Relaxed structures: MgRhSb

Films of MgRhSb with (110) faces were cut to different thicknesses. Each has the bulk's composition, and bare surfaces. Indices refer to the conventional cell of the ordered crystal (F-43m). The in-plane lattice was held at the bulk's, and all atoms relaxed.

The (110) surface of MgRhSb (F-43m), 6.6 Å film, relaxed in r2SCAN:
9
Lattice="6.2018 0 0 0 4.3854 0 0 0 17.3687" pbc="T T F"
Sb 6.132 2.193 6.506
Rh 4.723 0 6.608
Mg 3.093 2.193 6.551
Mg 0.018 0 8.684
Sb 3.133 0 8.684
Rh 1.514 2.193 8.684
Rh 4.723 0 10.761
Mg 3.093 2.193 10.818
Sb 6.132 2.193 10.863

The (110) surface of MgRhSb (F-43m), 6.6 Å film, relaxed in PBEsol:
9
Lattice="6.1786 0 0 0 4.3689 0 0 0 17.3687" pbc="T T F"
Mg 3.072 2.184 6.519
Sb 6.11 2.184 6.521
Rh 4.701 0 6.616
Mg 0.028 0 8.684
Sb 3.121 0 8.684
Rh 1.522 2.184 8.684
Rh 4.701 0 10.752
Mg 3.072 2.184 10.849
Sb 6.11 2.184 10.848

The (110) surface of MgRhSb (F-43m), 8.7 Å film, relaxed in r2SCAN:
12
Lattice="6.2018 0 0 0 4.3854 0 0 0 19.553" pbc="T T F"
Mg 3.13 2.193 6.492
Sb 6.093 2.193 6.525
Rh 4.715 0 6.651
Rh 1.54 2.193 8.574
Sb 3.128 0 8.7
Mg 0 0 8.755
Mg 3.101 2.193 10.798
Sb 0.027 2.193 10.853
Rh 4.641 0 10.979
Rh 1.615 2.193 12.902
Sb 2.992 0 13.028
Mg 0.029 0 13.061

The (110) surface of MgRhSb (F-43m), 8.7 Å film, relaxed in PBEsol:
12
Lattice="6.1786 0 0 0 4.3689 0 0 0 19.553" pbc="T T F"
Mg 3.103 2.184 6.471
Sb 6.065 2.184 6.55
Rh 4.693 0 6.659
Rh 1.545 2.184 8.583
Sb 3.12 0 8.709
Mg 0.01 0 8.757
Sb 0.031 2.184 10.844
Mg 3.099 2.184 10.796
Rh 4.635 0 10.97
Rh 1.604 2.184 12.894
Sb 2.975 0 13.003
Mg 0.013 0 13.082

The (110) surface of MgRhSb (F-43m), 10.9 Å film, relaxed in r2SCAN:
15
Lattice="6.2018 0 0 0 4.3854 0 0 0 21.7373" pbc="T T F"
Mg 3.11 2.193 6.504
Sb 6.127 2.193 6.515
Rh 4.724 0 6.623
Rh 1.538 2.193 8.635
Mg 0.009 0 8.715
Sb 3.108 0 8.659
Rh 4.638 0 10.869
Sb 0.014 2.193 10.869
Mg 3.082 2.193 10.869
Mg 0.009 0 13.022
Sb 3.108 0 13.078
Rh 1.538 2.193 13.102
Rh 4.724 0 15.114
Mg 3.11 2.193 15.233
Sb 6.127 2.193 15.222

The (110) surface of MgRhSb (F-43m), 10.9 Å film, relaxed in PBEsol:
15
Lattice="6.1786 0 0 0 4.3689 0 0 0 21.7373" pbc="T T F"
Mg 3.079 2.184 6.478
Sb 6.095 2.184 6.546
Rh 4.697 0 6.637
Rh 1.544 2.184 8.644
Mg 0.017 0 8.724
Sb 3.101 0 8.673
Rh 4.626 0 10.869
Sb 0.023 2.184 10.869
Mg 3.079 2.184 10.869
Mg 0.017 0 13.013
Sb 3.101 0 13.065
Rh 1.544 2.184 13.093
Rh 4.697 0 15.101
Sb 6.095 2.184 15.191
Mg 3.079 2.184 15.259

The (110) surface of MgRhSb (F-43m), 13.1 Å film, relaxed in r2SCAN:
18
Lattice="6.2018 0 0 0 4.3854 0 0 0 23.9216" pbc="T T F"
Mg 3.115 2.193 6.513
Sb 6.114 2.193 6.502
Rh 4.717 0 6.622
Rh 1.529 2.193 8.607
Mg 0.006 0 8.711
Sb 3.117 0 8.674
Mg 3.098 2.193 10.828
Rh 4.662 0 10.9
Sb 6.201 2.193 10.859
Rh 1.561 2.193 13.022
Sb 3.1 0 13.063
Mg 6.199 0 13.093
Sb 0.016 2.193 15.248
Mg 3.107 2.193 15.211
Rh 4.63 0 15.314
Rh 1.616 2.193 17.3
Mg 0.014 0 17.409
Sb 3.013 0 17.42

The (110) surface of MgRhSb (F-43m), 13.1 Å film, relaxed in PBEsol:
18
Lattice="6.1786 0 0 0 4.3689 0 0 0 23.9216" pbc="T T F"
Mg 3.082 2.184 6.487
Sb 6.085 2.184 6.533
Rh 4.69 0 6.636
Rh 1.536 2.184 8.622
Mg 0.012 0 8.722
Sb 3.11 0 8.689
Mg 3.091 2.184 10.837
Rh 4.647 0 10.902
Sb 0.006 2.184 10.86
Rh 1.558 2.184 13.02
Mg 0.002 0 13.084
Sb 3.095 0 13.062
Sb 0.021 2.184 15.233
Mg 3.102 2.184 15.199
Rh 4.625 0 15.299
Rh 1.601 2.184 17.285
Sb 2.996 0 17.388
Mg 6.171 0 17.434
